Relaxed surfaces of Sc2Pt (Pnma)

Miller indices refer to the conventional cell with roughly a = 6.6 Å, b = 4.5 Å, c = 8.2 Å. A slab's termination, or an adsorbate's site, needn't be the most stable one. Unless it was free, the lattice is the bulk crystal's, which may come from another functional.

A (001) slab (8 Pt and 16 Sc atoms), relaxed in r2SCAN:
24
Lattice="4.4946 0 0 0 6.6088 0 0 0 30.0669" pbc="T T F"
Sc 1.124 3.142 7.522
Sc 3.371 5.687 8.193
Pt 3.371 1.75 8.255
Pt 1.124 4.858 9.541
Sc 1.124 0.911 9.598
Sc 3.371 3.272 10.317
Sc 3.371 6.549 11.572
Pt 1.124 1.629 12.204
Sc 1.124 4.332 12.316
Sc 3.371 2.373 13.617
Pt 3.371 5.041 13.769
Sc 1.124 0.112 14.402
Sc 1.124 3.416 15.665
Pt 3.371 1.736 16.298
Sc 3.371 5.677 16.449
Sc 1.124 1.028 17.751
Pt 1.124 4.933 17.863
Sc 3.371 3.244 18.495
Sc 3.371 6.576 19.75
Pt 1.124 1.553 20.526
Sc 1.124 4.215 20.469
Pt 3.371 5.054 21.812
Sc 3.371 2.383 21.874
Sc 1.124 6.447 22.545

A (010) slab (12 Pt and 24 Sc atoms), relaxed in r2SCAN:
36
Lattice="6.6088 0 0 0 8.2204 0 0 0 26.1366" pbc="T T F"
Sc 2.392 0.773 7.346
Sc 5.696 3.338 7.346
Pt 5.012 0.8 7.749
Pt 1.708 3.31 7.749
Sc 3.131 5.617 7.721
Sc 6.436 6.714 7.721
Pt 4.968 4.902 9.513
Pt 1.664 7.429 9.513
Sc 0.179 1.488 9.667
Sc 3.484 2.622 9.667
Sc 0.97 4.709 9.774
Sc 4.275 7.622 9.774
Sc 2.336 0.639 11.939
Sc 5.641 3.471 11.939
Sc 3.238 5.51 11.936
Sc 6.543 6.821 11.936
Pt 5.025 0.817 11.999
Pt 1.72 3.294 11.999
Pt 4.889 4.927 14.137
Pt 1.584 7.404 14.137
Sc 0.066 1.4 14.2
Sc 3.37 2.711 14.2
Sc 0.968 4.75 14.198
Sc 4.272 7.581 14.198
Sc 2.334 0.599 16.363
Sc 5.638 3.511 16.363
Sc 3.125 5.598 16.47
Sc 6.43 6.733 16.47
Pt 4.945 0.791 16.623
Pt 1.64 3.319 16.623
Sc 0.173 1.506 18.415
Sc 3.478 2.604 18.415
Pt 4.901 4.91 18.388
Pt 1.597 7.42 18.388
Sc 0.913 4.883 18.79
Sc 4.217 7.448 18.79

A (112) slab (16 Pt and 32 Sc atoms), relaxed in r2SCAN:
48
Lattice="7.9924 0 0 -2.9371 11.0827 0 0 0 24.9067" pbc="T T F"
Sc -0.596 5.112 7.574
Pt 5.632 3.041 8.013
Pt 0.822 0.116 8.144
Sc 2.976 2.192 8.067
Sc 1.709 7.198 8.134
Sc 5.096 8.6 8.083
Sc 6.025 0.081 8.453
Sc 0.118 9.862 8.734
Pt 1.69 4.472 8.884
Sc 4.401 5.293 8.871
Sc -0.047 2.393 9.138
Pt -0.896 7.288 9.14
Pt 2.972 8.714 9.819
Pt 3.173 0.745 10.523
Sc 5.068 2.642 10.472
Sc -2.338 10.741 10.773
Sc -0.794 5.082 10.883
Sc 2.287 6.172 10.967
Sc 5.132 7.579 11.11
Sc 1.978 2.985 11.38
Sc 0.21 8.455 11.399
Sc 2.466 10.743 11.629
Pt 7.286 1.861 11.722
Pt 4.518 4.973 11.845
Pt 0.537 6.11 13.062
Pt -2.231 9.222 13.185
Sc 2.589 0.34 13.277
Sc 4.845 2.627 13.508
Sc 3.078 8.098 13.527
Sc -0.077 3.504 13.797
Sc 2.768 4.91 13.94
Sc 5.85 6.001 14.024
Sc 7.394 0.341 14.133
Sc -0.012 8.441 14.435
Pt 1.882 10.337 14.383
Pt 2.083 2.369 15.088
Pt 5.951 3.795 15.767
Sc 5.103 8.689 15.769
Sc 0.654 5.79 16.036
Pt 3.365 6.611 16.022
Sc 4.937 1.221 16.173
Sc -0.97 11.002 16.454
Sc -0.041 2.483 16.824
Sc 3.346 3.885 16.772
Sc 2.08 8.891 16.84
Pt 4.233 10.967 16.762
Pt -0.577 8.041 16.894
Sc 5.652 5.97 17.333

A (101) slab (12 Pt and 24 Sc atoms), relaxed in r2SCAN:
36
Lattice="4.4946 0 0 0 10.5475 0 0 0 28.8642" pbc="T T F"
Sc 3.371 10.309 7.61
Pt 1.124 8.185 7.845
Sc 3.371 2.81 7.919
Sc 1.124 5.446 8.053
Pt 1.124 1.319 8.343
Sc 3.371 7.473 9.081
Pt 3.371 4.818 9.709
Sc 1.124 9.695 9.892
Sc 1.124 3.221 10.251
Sc 3.371 1.115 10.9
Sc 1.124 6.454 11.085
Pt 3.371 8.96 11.276
Sc 3.371 4.109 12.53
Pt 1.124 1.686 12.563
Sc 1.124 9.534 12.937
Sc 3.371 7.216 13.305
Pt 1.124 5.607 13.582
Sc 3.371 0.978 14.081
Sc 1.124 3.163 14.783
Pt 3.371 9.082 15.282
Sc 1.124 7.473 15.559
Sc 3.371 5.155 15.927
Sc 1.124 0.032 16.334
Pt 3.371 2.455 16.301
Pt 1.124 5.728 17.588
Sc 3.371 8.235 17.78
Sc 1.124 3.026 17.965
Sc 3.371 0.92 18.614
Sc 3.371 4.994 18.972
Pt 1.124 9.871 19.155
Sc 1.124 7.216 19.783
Pt 3.371 2.822 20.521
Sc 3.371 9.243 20.811
Sc 1.124 1.331 20.945
Pt 3.371 6.503 21.02
Sc 1.124 4.379 21.254

A (201) slab (16 Pt and 32 Sc atoms), relaxed in r2SCAN:
48
Lattice="4.4946 0 0 0 17.7193 0 0 0 26.6768" pbc="T T F"
Sc 1.124 17.318 7.571
Sc 3.371 3.435 7.678
Pt 1.124 2.015 8.312
Sc 1.124 6.184 8.272
Sc 1.124 14.328 8.255
Pt 1.124 8.95 8.687
Pt 3.371 16.075 8.711
Sc 3.371 11.22 9.135
Pt 3.371 5.255 9.628
Sc 3.371 1.001 9.679
Sc 3.371 7.958 9.691
Sc 1.124 3.686 10.218
Pt 1.124 12.498 10.18
Sc 3.371 14.108 10.522
Sc 1.124 16.399 10.737
Sc 1.124 9.878 11.07
Pt 1.124 1.219 11.458
Sc 1.124 6.567 11.536
Pt 3.371 8.675 12.252
Sc 3.371 3.865 12.38
Sc 3.371 0.244 12.744
Sc 3.371 11.372 12.684
Sc 1.124 13.609 12.686
Pt 3.371 15.228 13.049
Pt 1.124 4.956 13.628
Sc 1.124 2.221 13.933
Sc 3.371 6.575 13.991
Sc 1.124 8.812 13.993
Sc 1.124 16.319 14.297
Pt 1.124 11.509 14.425
Sc 3.371 13.617 15.141
Pt 3.371 1.246 15.219
Sc 3.371 10.306 15.607
Sc 3.371 3.785 15.94
Sc 1.124 6.076 16.155
Pt 3.371 7.686 16.497
Sc 3.371 16.498 16.458
Sc 1.124 1.464 16.998
Sc 1.124 12.226 16.986
Pt 1.124 14.93 17.049
Sc 1.124 8.964 17.542
Pt 1.124 4.109 17.966
Pt 3.371 11.235 17.99
Pt 3.371 0.45 18.365
Sc 3.371 5.856 18.421
Sc 3.371 14 18.405
Sc 1.124 16.749 18.999
Sc 3.371 2.866 19.106

A (210) slab (16 Pt and 32 Sc atoms), relaxed in r2SCAN with the first 24 atoms held:
48
Lattice="8.2204 0 0 0 11.1572 0 0 0 24.1254" pbc="T T F"
Sc 1.418 0.858 10.131
Pt 0.796 3.661 10.112
Sc 2.692 6.436 10.131
Pt 3.314 9.239 10.112
Sc 3.473 3.294 10.612
Sc 0.638 8.872 10.612
Sc 4.748 0.328 10.852
Sc 7.583 5.906 10.852
Sc 6.802 2.764 11.332
Sc 5.528 8.342 11.332
Pt 4.906 5.539 11.351
Pt 7.424 11.118 11.351
Pt 3.314 1.703 12.775
Sc 1.418 4.479 12.793
Pt 0.796 7.282 12.775
Sc 2.692 10.057 12.793
Sc 0.638 1.336 13.274
Sc 3.473 6.915 13.274
Sc 4.748 3.949 13.514
Sc 7.583 9.528 13.514
Sc 5.528 0.806 13.994
Pt 7.424 3.582 14.013
Sc 6.802 6.385 13.994
Pt 4.906 9.161 14.013
Sc 2.625 2.872 7.593
Sc 1.485 8.45 7.593
Pt 1.02 0.167 7.671
Pt 3.09 5.746 7.671
Sc 0.503 5.304 7.977
Sc 3.607 10.882 7.977
Sc 7.515 2.261 8.113
Sc 4.815 7.839 8.113
Pt 4.873 2.002 8.722
Sc 5.42 4.726 8.748
Pt 7.457 7.58 8.722
Sc 6.91 10.305 8.748
Sc 2.8 2.516 15.377
Pt 3.347 5.241 15.403
Sc 1.31 8.095 15.377
Pt 0.763 10.82 15.403
Sc 0.705 4.982 16.012
Sc 3.405 10.56 16.012
Sc 7.717 1.939 16.149
Sc 4.613 7.518 16.149
Pt 5.13 1.497 16.455
Sc 5.595 4.371 16.533
Pt 7.201 7.075 16.455
Sc 6.736 9.95 16.533

A (102) slab (24 Pt and 48 Sc atoms), relaxed in r2SCAN:
72
Lattice="4.4946 0 0 0 31.1307 0 0 0 25.4236" pbc="T T F"
Sc 1.124 29.311 7.597
Sc 3.371 26.931 7.726
Sc 3.371 0.748 8.19
Sc 3.371 7.324 8.178
Sc 3.371 16.085 8.2
Sc 3.371 22.577 8.233
Sc 3.371 4.17 8.775
Sc 3.371 19.416 8.82
Pt 3.371 29.307 9.009
Pt 1.124 5.995 9.095
Pt 1.124 21.236 9.084
Pt 3.371 13.604 9.229
Pt 1.124 1.908 9.384
Pt 1.124 17.328 9.366
Pt 3.371 9.738 9.457
Pt 3.371 25.002 9.541
Sc 1.124 11.632 9.569
Sc 1.124 26.899 9.877
Sc 1.124 8.42 10.208
Sc 1.124 14.823 10.327
Sc 1.124 23.637 10.255
Sc 1.124 30.537 10.467
Sc 3.371 1.757 11.034
Sc 1.124 4.076 10.985
Sc 3.371 17.092 11.091
Sc 1.124 19.454 11.07
Sc 3.371 6.379 11.329
Sc 3.371 21.727 11.433
Sc 3.371 28.47 11.634
Sc 3.371 12.978 11.702
Sc 3.371 9.852 12.037
Sc 3.371 25.266 12.122
Pt 1.124 11.539 12.281
Pt 3.371 3.954 12.547
Pt 1.124 27.066 12.527
Pt 3.371 19.252 12.627
Pt 1.124 7.537 12.796
Pt 1.124 22.835 12.877
Pt 3.371 30.854 12.897
Pt 3.371 15.251 13.142
Sc 1.124 1.524 13.301
Sc 1.124 16.937 13.387
Sc 1.124 13.811 13.722
Sc 1.124 29.45 13.79
Sc 1.124 5.062 13.991
Sc 1.124 20.41 14.095
Sc 1.124 9.698 14.332
Sc 3.371 7.335 14.354
Sc 3.371 22.713 14.439
Sc 1.124 25.033 14.39
Sc 3.371 27.383 14.956
Sc 3.371 11.966 15.096
Sc 3.371 3.152 15.168
Sc 3.371 18.369 15.216
Sc 3.371 31.021 15.546
Pt 1.124 1.787 15.883
Sc 3.371 15.157 15.855
Pt 1.124 17.052 15.967
Pt 3.371 24.881 16.04
Pt 3.371 9.461 16.058
Pt 1.124 13.185 16.194
Pt 3.371 5.554 16.34
Pt 3.371 20.795 16.328
Pt 1.124 28.613 16.415
Sc 1.124 7.373 16.604
Sc 1.124 22.619 16.648
Sc 1.124 4.213 17.19
Sc 1.124 10.705 17.223
Sc 1.124 19.465 17.246
Sc 1.124 26.041 17.233
Sc 1.124 30.989 17.698
Sc 3.371 28.609 17.827
